Relaxed structures: amorphous Al0.7Ba0.3O0.82N0.35 on GaN

The learned potential PET-MAD made the insulator by melting and quenching. DFT then relaxed each cell, the stacks only partly.

A periodic stack with two interfaces, and hydrogen caps where the channel is cut (Al40Ba17Ga120H18N142O53), relaxed in r2SCAN:
390
Lattice="9.5674 5.5237 0 -9.5674 5.5237 0 0 0 50.3092" pbc="T T T"
Ga -6.347 5.497 0.005
Ga 3.226 5.505 0.023
Ga -3.203 5.522 0.065
Ga 0.014 5.532 0.147
Ga 6.375 5.485 0.092
Ga -0.006 10.969 0.105
Ga -1.644 2.763 0.21
N 0.021 1.834 0.622
N 1.616 4.599 0.648
N -6.351 7.324 0.611
N 3.164 7.344 0.619
N -3.201 7.351 0.61
N 0.009 7.373 0.648
N 1.628 10.091 0.641
N -4.778 4.568 0.655
N -1.59 4.619 0.694
N 4.777 4.573 0.653
N 6.349 7.34 0.68
N -1.603 10.11 0.72
Ga 0.016 1.839 2.596
Ga -7.961 4.596 2.601
Ga -4.786 4.6 2.599
Ga -1.599 4.616 2.645
Ga 1.604 4.599 2.606
Ga 4.78 4.587 2.58
Ga -6.363 7.364 2.559
Ga -3.198 7.376 2.555
Ga -0.002 7.38 2.595
Ga 3.182 7.361 2.582
Ga 6.362 7.355 2.625
Ga -1.599 10.12 2.628
N 0 0 3.237
N -4.784 2.762 3.237
N -1.595 2.762 3.237
N 1.595 2.762 3.237
N 4.784 2.762 3.237
N -6.378 5.524 3.237
N -3.189 5.524 3.237
N 0 5.524 3.237
N 3.189 5.524 3.237
N 6.378 5.524 3.237
N -1.595 8.286 3.237
N 1.595 8.286 3.237
Ga 0 0 5.194
Ga -4.784 2.762 5.194
Ga -1.595 2.762 5.194
Ga 1.595 2.762 5.194
Ga 4.784 2.762 5.194
Ga -6.378 5.524 5.194
Ga -3.189 5.524 5.194
Ga 0 5.524 5.194
Ga 3.189 5.524 5.194
Ga 6.378 5.524 5.194
Ga -1.595 8.286 5.194
Ga 1.595 8.286 5.194
N -3.189 1.841 5.834
N 0 1.841 5.834
N 3.189 1.841 5.834
N -7.973 4.603 5.834
N -4.784 4.603 5.834
N -1.595 4.603 5.834
N 1.595 4.603 5.834
N 4.784 4.603 5.834
N 7.973 4.603 5.834
N -3.189 7.365 5.834
N 0 7.365 5.834
N 3.189 7.365 5.834
Ga -3.189 1.841 7.792
Ga 0 1.841 7.792
Ga 3.189 1.841 7.792
Ga -7.973 4.603 7.792
Ga -4.784 4.603 7.792
Ga -1.595 4.603 7.792
Ga 1.595 4.603 7.792
Ga 4.784 4.603 7.792
Ga 7.973 4.603 7.792
Ga -3.189 7.365 7.792
Ga 0 7.365 7.792
Ga 3.189 7.365 7.792
N 0 0 8.432
N -4.784 2.762 8.432
N -1.595 2.762 8.432
N 1.595 2.762 8.432
N 4.784 2.762 8.432
N -6.378 5.524 8.432
N -3.189 5.524 8.432
N 0 5.524 8.432
N 3.189 5.524 8.432
N 6.378 5.524 8.432
N -1.595 8.286 8.432
N 1.595 8.286 8.432
Ga 0 0 10.389
Ga -4.784 2.762 10.389
Ga -1.595 2.762 10.389
Ga 1.595 2.762 10.389
Ga 4.784 2.762 10.389
Ga -6.378 5.524 10.389
Ga -3.189 5.524 10.389
Ga 0 5.524 10.389
Ga 3.189 5.524 10.389
Ga 6.378 5.524 10.389
Ga -1.595 8.286 10.389
Ga 1.595 8.286 10.389
N -3.189 1.841 11.029
N 0 1.841 11.029
N 3.189 1.841 11.029
N -7.973 4.603 11.029
N -4.784 4.603 11.029
N -1.595 4.603 11.029
N 1.595 4.603 11.029
N 4.784 4.603 11.029
N 7.973 4.603 11.029
N -3.189 7.365 11.029
N 0 7.365 11.029
N 3.189 7.365 11.029
H -3.189 1.841 12.049
H 0 1.841 12.049
H 3.189 1.841 12.049
H -7.973 4.603 12.049
H -1.595 4.603 12.049
H 4.784 4.603 12.049
H -3.189 7.365 12.049
H 0 7.365 12.049
H 3.189 7.365 12.049
H -3.189 1.841 16.009
H 0 1.841 16.009
H 3.189 1.841 16.009
H -7.973 4.603 16.009
H -1.595 4.603 16.009
H 4.784 4.603 16.009
H -3.189 7.365 16.009
H 0 7.365 16.009
H 3.189 7.365 16.009
N -3.189 1.841 17.029
N 0 1.841 17.029
N 3.189 1.841 17.029
N -7.973 4.603 17.029
N -4.784 4.603 17.029
N -1.595 4.603 17.029
N 1.595 4.603 17.029
N 4.784 4.603 17.029
N 7.973 4.603 17.029
N -3.189 7.365 17.029
N 0 7.365 17.029
N 3.189 7.365 17.029
Ga 0 0 17.669
Ga -4.784 2.762 17.669
Ga -1.595 2.762 17.669
Ga 1.595 2.762 17.669
Ga 4.784 2.762 17.669
Ga -6.378 5.524 17.669
Ga -3.189 5.524 17.669
Ga 0 5.524 17.669
Ga 3.189 5.524 17.669
Ga 6.378 5.524 17.669
Ga -1.595 8.286 17.669
Ga 1.595 8.286 17.669
N 0 0 19.626
N -4.784 2.762 19.626
N -1.595 2.762 19.626
N 1.595 2.762 19.626
N 4.784 2.762 19.626
N -6.378 5.524 19.626
N -3.189 5.524 19.626
N 0 5.524 19.626
N 3.189 5.524 19.626
N 6.378 5.524 19.626
N -1.595 8.286 19.626
N 1.595 8.286 19.626
Ga -3.189 1.841 20.266
Ga 0 1.841 20.266
Ga 3.189 1.841 20.266
Ga -7.973 4.603 20.266
Ga -4.784 4.603 20.266
Ga -1.595 4.603 20.266
Ga 1.595 4.603 20.266
Ga 4.784 4.603 20.266
Ga 7.973 4.603 20.266
Ga -3.189 7.365 20.266
Ga 0 7.365 20.266
Ga 3.189 7.365 20.266
N -3.189 1.841 22.223
N 0 1.841 22.223
N 3.189 1.841 22.223
N -7.973 4.603 22.223
N -4.784 4.603 22.223
N -1.595 4.603 22.223
N 1.595 4.603 22.223
N 4.784 4.603 22.223
N 7.973 4.603 22.223
N -3.189 7.365 22.223
N 0 7.365 22.223
N 3.189 7.365 22.223
Ga 0 0 22.863
Ga -4.784 2.762 22.863
Ga -1.595 2.762 22.863
Ga 1.595 2.762 22.863
Ga 4.784 2.762 22.863
Ga -6.378 5.524 22.863
Ga -3.189 5.524 22.863
Ga 0 5.524 22.863
Ga 3.189 5.524 22.863
Ga 6.378 5.524 22.863
Ga -1.595 8.286 22.863
Ga 1.595 8.286 22.863
N 0 0 24.82
N -4.784 2.762 24.82
N -1.595 2.762 24.82
N 1.595 2.762 24.82
N 4.784 2.762 24.82
N -6.378 5.524 24.82
N -3.189 5.524 24.82
N 0 5.524 24.82
N 3.189 5.524 24.82
N 6.378 5.524 24.82
N -1.595 8.286 24.82
N 1.595 8.286 24.82
Ga -0.005 1.859 25.401
Ga -7.946 4.592 25.441
Ga -1.596 4.616 25.447
Ga -4.785 4.605 25.491
Ga 1.603 4.614 25.453
Ga 4.785 4.611 25.474
Ga 7.936 4.59 25.457
Ga -6.368 7.353 25.478
Ga -3.181 7.366 25.489
Ga -0.008 7.378 25.502
Ga 3.196 7.367 25.47
Ga 6.364 7.358 25.484
N -3.212 1.862 27.425
N -0.022 1.852 27.358
N -7.964 4.608 27.424
N -4.804 4.63 27.422
N -1.573 4.635 27.381
N 1.614 4.624 27.398
N 4.789 4.639 27.395
N 7.931 4.632 27.409
N -6.38 7.339 27.425
N -3.163 7.383 27.409
N 3.192 7.386 27.398
N 0.002 7.397 27.471
Ga 9.549 5.515 27.67
Ga -1.624 2.787 27.951
Ga 1.613 2.76 27.974
Ga 4.793 2.775 28.011
Ga 0.01 5.547 27.992
Ga 3.216 5.537 28.034
Ga -4.807 2.801 28.11
Ga -3.197 5.565 28.05
Ga 1.612 8.298 28.074
Ga -6.37 5.531 28.188
Ga 6.361 5.561 28.202
Ga -1.601 8.323 28.276
O 1.294 2.717 29.747
O 4.789 2.908 29.798
O -1.59 2.994 29.83
O -3.123 5.313 29.847
O 0.258 5.418 29.941
O 3.165 5.797 29.934
O 1.833 8.176 29.939
N -4.792 2.809 30.04
O -6.568 5.301 29.999
N 6.201 5.555 30.102
N -1.701 8.56 30.086
Al 0.003 3.655 30.425
Al -3.204 3.696 30.531
Al 6.208 3.708 30.514
Al 1.621 6.495 30.569
Al 4.737 6.523 30.609
Al -6.385 3.725 30.793
Ba -0.868 0.526 31.493
Ba 3.13 2.301 31.648
Ba -1.888 6.578 31.69
O 0.074 3.11 32.016
O -2.857 3.877 32.175
O -3.71 8.66 32.159
O 1.484 6.621 32.263
O 4.47 6.562 32.366
N 3.09 9.122 32.627
Al 2.886 7.34 33.088
O 7.207 5.212 33.517
Al 0.179 3.293 33.734
Al 5.606 6.247 33.691
Al 6.188 3.673 33.765
Al -2.826 3.701 33.903
Al -6.006 4.614 34.103
N 1.897 3.726 34.247
N -6.172 6.516 34.196
O -1.18 4.283 34.334
O 4.899 4.755 34.408
O -4.099 4.869 34.426
N 0.11 1.526 34.452
N -3.094 2.018 34.614
Al -4.394 6.607 34.571
O 2.937 6.576 34.678
Al 1.982 2 34.913
Al 7.983 6.397 34.856
N -3.084 7.788 34.871
Al 3.144 4.826 34.957
Ba -0.27 6.676 34.992
O -6.524 3.915 35.613
O 7.934 5.497 36.354
Ba -8.534 5.055 36.57
O 1.96 2.049 36.7
O 3.518 4.496 36.673
Ba 4.406 7.724 36.723
Ba -0.766 3.326 37.051
Ba 6.212 3.919 37.105
N -1.017 5.833 37.115
Al 2.857 3.219 37.663
O 0.488 8.517 37.843
O -3.277 3.365 38.19
Ba -3.411 5.841 38.246
Al -0.306 7.021 38.222
N 3.907 2.321 38.927
O 1.514 3.602 38.969
O -1.597 7.583 39.425
O 0.576 6.235 39.622
N 3.701 5.222 39.803
Al 2.223 2.109 39.851
Al 1.875 5.098 39.932
O 0.831 1.048 40.06
Ba -0.063 9.57 40.138
Al 4.3 3.525 40.337
Ba -2.721 2.71 40.466
Al -0.886 6.526 40.677
O 5.775 3.888 41.308
N -2.034 5.315 41.295
N 2.884 2.628 41.496
Al 3.782 5.93 41.464
O 8.051 5.928 41.501
Al 0.036 1.304 41.669
N 2.008 5.401 41.931
O -0.17 7.6 41.966
N 5.183 6.78 42.137
Al 6.428 5.381 42.181
N -0.137 3.021 42.358
Al 1.666 3.668 42.557
Al -1.29 4.457 42.726
O -8.402 5.951 42.781
Ba -3.297 7.284 42.787
Al 1.036 6.635 42.891
Al -6.876 6.941 42.924
Ba -5.315 3.575 43.319
O -5.462 6.155 43.511
O -2.73 4.149 43.724
O 6.83 4.783 43.794
O -0.148 5.534 43.773
O 2.017 7.706 43.862
O 2.164 2.731 44.065
Ba 0.032 9.397 44.383
Ba -0.153 1.92 44.938
O -3.034 1.883 45.31
Al 6.488 5.634 45.307
Al -2.88 3.643 45.391
Al -0.07 5.501 45.539
O -4.437 4.245 46.112
O -7.911 5.053 46.096
O -0.107 7.186 46.089
N -1.321 4.29 46.167
O 1.524 5.023 46.174
O 5.011 5.116 46.155
O 7.962 5.143 46.186
Ba -5.984 7.108 46.181
Ba 3.294 7.095 46.168
Al -4.689 4.309 47.831
Al 4.907 4.533 47.793
Al 1.676 4.553 47.805
Al -7.993 4.671 47.757
Al 7.975 4.66 47.847
Al -0.115 7.476 47.78
Al -1.559 4.496 47.906
N 4.66 2.822 48.225
O 1.42 8.403 48.331
Al -0.022 1.859 48.426
N 1.424 2.862 48.358
O -6.294 5.137 48.411
O 3.185 5.35 48.431
N -1.434 8.463 48.417
N 0.024 0.048 48.486
O -3.159 5.063 48.529
O -0.045 5.597 48.495
O 4.675 8.248 48.479
O -1.453 2.849 48.643
O 6.407 5.297 48.555
Ga -4.774 8.244 50.038
Ga -1.631 8.293 50.236
Ga 1.699 2.771 50.26
Ga 4.767 8.235 50.287
Ga 1.594 8.27 50.277

A periodic stack with two interfaces, and hydrogen caps where the channel is cut (Al40Ba17Ga120H18N142O53), relaxed in r2SCAN:
390
Lattice="9.5674 5.5237 0 -9.5674 5.5237 0 0 0 49.4375" pbc="T T T"
Ga -4.813 2.85 0.019
Ga -6.421 5.542 0.04
Ga -0.048 5.52 0.032
Ga 0.028 0.046 0.07
Ga -1.615 2.791 0.077
Ga 3.257 5.554 0.078
Ga -4.733 8.305 0.06
Ga -1.563 8.326 0.083
Ga 1.598 8.258 0.077
N 1.607 4.639 0.536
N 0.035 1.906 0.595
N 3.2 1.881 0.599
N -1.639 4.631 0.646
N 4.838 4.621 0.648
N 7.986 4.654 0.633
N -3.148 7.379 0.64
N 6.339 7.379 0.593
N 1.576 10.105 0.65
N -4.814 4.659 0.664
N 0.002 7.353 0.662
N 3.205 7.388 0.673
Ga 3.188 1.849 2.588
Ga 0.009 1.856 2.592
Ga -4.784 4.612 2.613
Ga -1.607 4.611 2.608
Ga 1.595 4.601 2.579
Ga 4.798 4.606 2.611
Ga 7.969 4.614 2.609
Ga -3.184 7.359 2.609
Ga 0 7.362 2.627
Ga 3.194 7.37 2.628
Ga 6.367 7.36 2.588
Ga 1.594 10.123 2.622
N 0 0 3.237
N -4.784 2.762 3.237
N -1.595 2.762 3.237
N 1.595 2.762 3.237
N 4.784 2.762 3.237
N -6.378 5.524 3.237
N -3.189 5.524 3.237
N 0 5.524 3.237
N 3.189 5.524 3.237
N 6.378 5.524 3.237
N -1.595 8.286 3.237
N 1.595 8.286 3.237
Ga 0 0 5.194
Ga -4.784 2.762 5.194
Ga -1.595 2.762 5.194
Ga 1.595 2.762 5.194
Ga 4.784 2.762 5.194
Ga -6.378 5.524 5.194
Ga -3.189 5.524 5.194
Ga 0 5.524 5.194
Ga 3.189 5.524 5.194
Ga 6.378 5.524 5.194
Ga -1.595 8.286 5.194
Ga 1.595 8.286 5.194
N -3.189 1.841 5.835
N 0 1.841 5.835
N 3.189 1.841 5.835
N -7.973 4.603 5.835
N -4.784 4.603 5.835
N -1.595 4.603 5.835
N 1.595 4.603 5.835
N 4.784 4.603 5.835
N 7.973 4.603 5.835
N -3.189 7.365 5.835
N 0 7.365 5.835
N 3.189 7.365 5.835
Ga -3.189 1.841 7.792
Ga 0 1.841 7.792
Ga 3.189 1.841 7.792
Ga -7.973 4.603 7.792
Ga -4.784 4.603 7.792
Ga -1.595 4.603 7.792
Ga 1.595 4.603 7.792
Ga 4.784 4.603 7.792
Ga 7.973 4.603 7.792
Ga -3.189 7.365 7.792
Ga 0 7.365 7.792
Ga 3.189 7.365 7.792
N 0 0 8.432
N -4.784 2.762 8.432
N -1.595 2.762 8.432
N 1.595 2.762 8.432
N 4.784 2.762 8.432
N -6.378 5.524 8.432
N -3.189 5.524 8.432
N 0 5.524 8.432
N 3.189 5.524 8.432
N 6.378 5.524 8.432
N -1.595 8.286 8.432
N 1.595 8.286 8.432
Ga 0 0 10.389
Ga -4.784 2.762 10.389
Ga -1.595 2.762 10.389
Ga 1.595 2.762 10.389
Ga 4.784 2.762 10.389
Ga -6.378 5.524 10.389
Ga -3.189 5.524 10.389
Ga 0 5.524 10.389
Ga 3.189 5.524 10.389
Ga 6.378 5.524 10.389
Ga -1.595 8.286 10.389
Ga 1.595 8.286 10.389
N -3.189 1.841 11.029
N 0 1.841 11.029
N 3.189 1.841 11.029
N -7.973 4.603 11.029
N -4.784 4.603 11.029
N -1.595 4.603 11.029
N 1.595 4.603 11.029
N 4.784 4.603 11.029
N 7.973 4.603 11.029
N -3.189 7.365 11.029
N 0 7.365 11.029
N 3.189 7.365 11.029
H -3.189 1.841 12.049
H 0 1.841 12.049
H 3.189 1.841 12.049
H -7.973 4.603 12.049
H -1.595 4.603 12.049
H 4.784 4.603 12.049
H -3.189 7.365 12.049
H 0 7.365 12.049
H 3.189 7.365 12.049
H -3.189 1.841 16.009
H 0 1.841 16.009
H 3.189 1.841 16.009
H -7.973 4.603 16.009
H -1.595 4.603 16.009
H 4.784 4.603 16.009
H -3.189 7.365 16.009
H 0 7.365 16.009
H 3.189 7.365 16.009
N -3.189 1.841 17.029
N 0 1.841 17.029
N 3.189 1.841 17.029
N -7.973 4.603 17.029
N -4.784 4.603 17.029
N -1.595 4.603 17.029
N 1.595 4.603 17.029
N 4.784 4.603 17.029
N 7.973 4.603 17.029
N -3.189 7.365 17.029
N 0 7.365 17.029
N 3.189 7.365 17.029
Ga 0 0 17.669
Ga -4.784 2.762 17.669
Ga -1.595 2.762 17.669
Ga 1.595 2.762 17.669
Ga 4.784 2.762 17.669
Ga -6.378 5.524 17.669
Ga -3.189 5.524 17.669
Ga 0 5.524 17.669
Ga 3.189 5.524 17.669
Ga 6.378 5.524 17.669
Ga -1.595 8.286 17.669
Ga 1.595 8.286 17.669
N 0 0 19.626
N -4.784 2.762 19.626
N -1.595 2.762 19.626
N 1.595 2.762 19.626
N 4.784 2.762 19.626
N -6.378 5.524 19.626
N -3.189 5.524 19.626
N 0 5.524 19.626
N 3.189 5.524 19.626
N 6.378 5.524 19.626
N -1.595 8.286 19.626
N 1.595 8.286 19.626
Ga -3.189 1.841 20.266
Ga 0 1.841 20.266
Ga 3.189 1.841 20.266
Ga -7.973 4.603 20.266
Ga -4.784 4.603 20.266
Ga -1.595 4.603 20.266
Ga 1.595 4.603 20.266
Ga 4.784 4.603 20.266
Ga 7.973 4.603 20.266
Ga -3.189 7.365 20.266
Ga 0 7.365 20.266
Ga 3.189 7.365 20.266
N -3.189 1.841 22.223
N 0 1.841 22.223
N 3.189 1.841 22.223
N -7.973 4.603 22.223
N -4.784 4.603 22.223
N -1.595 4.603 22.223
N 1.595 4.603 22.223
N 4.784 4.603 22.223
N 7.973 4.603 22.223
N -3.189 7.365 22.223
N 0 7.365 22.223
N 3.189 7.365 22.223
Ga 0 0 22.863
Ga -4.784 2.762 22.863
Ga -1.595 2.762 22.863
Ga 1.595 2.762 22.863
Ga 4.784 2.762 22.863
Ga -6.378 5.524 22.863
Ga -3.189 5.524 22.863
Ga 0 5.524 22.863
Ga 3.189 5.524 22.863
Ga 6.378 5.524 22.863
Ga -1.595 8.286 22.863
Ga 1.595 8.286 22.863
N 0 0 24.82
N -4.784 2.762 24.82
N -1.595 2.762 24.82
N 1.595 2.762 24.82
N 4.784 2.762 24.82
N -6.378 5.524 24.82
N -3.189 5.524 24.82
N 0 5.524 24.82
N 3.189 5.524 24.82
N 6.378 5.524 24.82
N -1.595 8.286 24.82
N 1.595 8.286 24.82
Ga 3.181 1.851 25.379
Ga -4.77 4.574 25.445
Ga -3.187 7.371 25.401
Ga 0.009 7.365 25.392
Ga -3.181 1.838 25.51
Ga -0.008 1.842 25.459
Ga -7.959 4.611 25.496
Ga -1.612 4.601 25.523
Ga 1.577 4.631 25.526
Ga 4.769 4.589 25.526
Ga 3.194 7.357 25.492
Ga -1.591 10.106 25.486
N 3.104 1.881 27.282
N -3.19 7.405 27.294
N 0.074 7.396 27.265
N -0.02 1.818 27.412
N -4.75 4.462 27.368
N 3.187 7.31 27.44
N -7.881 4.649 27.536
N -1.708 4.598 27.516
N 6.43 7.278 27.484
N -1.554 10.021 27.469
N 4.739 4.518 27.555
N 1.466 4.665 27.573
Ga 1.546 2.778 27.973
Ga 6.416 5.407 28.046
Ga -6.16 5.617 27.957
Ga -4.836 8.091 28.05
Ga -1.548 8.105 28.031
Ga 1.602 8.275 27.974
Ga -3.345 5.654 28.065
Ga 0.004 11.036 28.084
Ga -1.559 2.734 28.18
Ga -0.236 5.693 28.175
Ga 4.804 8.16 28.162
Ga 3.125 5.497 28.268
N -4.872 6.437 29.377
N -1.275 6.806 29.532
O 9.484 5.558 29.916
O 1.422 8.151 29.918
O -1.267 2.796 30.001
O 6.489 5.22 29.979
N 4.726 7.898 30.06
N 3.217 5.652 30.187
Al 5.011 6.069 30.625
Al 2.966 7.525 30.624
Al -0.196 7.668 30.746
Ba -7.261 5.434 30.925
Ba -3.202 4.23 31.029
Al 8.121 5.195 30.967
Ba -3.596 8.071 31.33
O -1.127 9.031 31.419
Al -0.572 2.32 31.607
O 1.178 2.019 31.875
Ba 2.1 4.41 32.149
O 0.186 6.599 32.108
O 2.853 8.276 32.226
N 7.975 6.433 32.334
O -0.883 3.9 32.427
O 5.133 5.571 32.352
Al -0.938 5.558 32.972
O -5.336 5.016 33.122
O -2.65 6.035 33.119
Al 6.343 6.582 33.103
O -3.755 2.715 33.24
Al -5.458 3.261 33.397
O -5.049 7.703 33.471
Al -4.26 6.178 33.988
Ba -7.65 6.474 34.231
Ba 1.038 7.968 34.397
O -0.176 5.437 34.551
N 3.529 8.297 35.011
Ba -2.254 3.677 35.245
O 0.905 2.826 35.428
O 5.713 6.161 35.389
Ba 4.795 3.594 35.474
Al 0.968 4.544 35.529
Al 3.969 6.731 35.649
N 2.619 5.447 35.705
N -4.14 6.01 35.816
O -8.098 4.75 36.139
Ba -5.775 4.22 37.073
O 0.317 4.975 37.167
Al 6.141 6.363 37.167
Al 1.866 5.966 37.328
O -2.262 2.066 37.511
Al -3.987 6.773 37.459
O 4.447 7.053 37.513
Al 0.767 9.348 37.492
O -0.826 10.031 37.46
N 0.878 7.493 37.562
Ba 0.335 1.515 37.691
O -5.374 7.932 37.754
Al -0.616 6.415 37.881
O 6.068 4.786 38.006
N -2.261 7.412 37.997
Al -2.023 9.239 38.385
O 2.857 5.261 38.684
O 1.633 9.956 38.934
Al 3.36 3.446 38.95
O -4.053 5.619 38.958
Al 3.867 6.722 39.216
O -1.104 5.419 39.352
O 1.867 2.729 39.499
Al -2.568 6.388 39.573
Al 5.826 4.733 39.902
Ba -2.829 3.057 40.049
N -2.102 9.576 40.203
O 4.487 3.615 40.29
N 5.298 6.386 40.322
Al 1.548 8.926 40.391
Ba -6.367 6.216 40.544
N 3.004 7.766 40.475
Ba 1.143 5.355 40.76
O 0.229 7.817 40.905
O -2.56 6.905 41.239
Al -1.411 8.32 41.283
Al 4.281 7.069 41.704
O 1.511 10.165 41.705
N -2.697 2.767 42.741
N -4.29 2.717 42.797
O 3.334 5.918 42.813
Ba 5.223 3.374 42.906
O -5.585 6.678 42.941
O -1.439 8.778 42.98
Ba -0.403 0.345 43.186
Ba -3.331 5.419 43.248
Ba 1.66 8.471 43.507
Al -2.099 2.82 44.473
Al 3.128 5.456 44.499
Al -6.25 6.09 44.457
Al 4.591 8.33 44.546
Al -1.326 8.293 44.648
O 1.535 4.599 44.832
N -5.92 4.285 44.951
Al -0.03 5.325 45.027
N 1.806 1.423 45.058
N -1.538 4.433 45.13
N -0.008 7.101 45.148
O -2.878 7.811 45.203
O -1.346 1.463 45.3
N 4.003 4.103 45.342
O 3.405 7.056 45.268
O -0.717 9.802 45.289
O -3.577 2.537 45.544
Al 2.382 3.112 45.66
O -5.126 6.522 45.756
Al -2.493 1.632 46.626
Al -3.79 7.214 46.555
Al -5.277 4.865 46.671
Al 1.517 0.928 46.807
Al 4.93 4.598 46.849
Al -1.928 4.633 46.918
Al -1.235 10.184 46.884
Al 0.007 7.308 46.961
Al 3.247 7.354 47.02
N 6.632 5.479 47.328
O 1.764 2.661 47.408
N -3.464 5.545 47.449
O 0.065 0.157 47.599
O -5.29 3.133 47.623
O -6.703 5.523 47.628
O -0.473 5.651 47.567
O 1.61 7.696 47.637
O -1.9 2.974 47.665
O 3.756 5.768 47.683
O -4.361 8.527 47.657
O -1.126 8.523 47.659
Ga 1.64 2.813 49.309
Ga 6.408 5.547 49.344
Ga -3.249 5.559 49.376
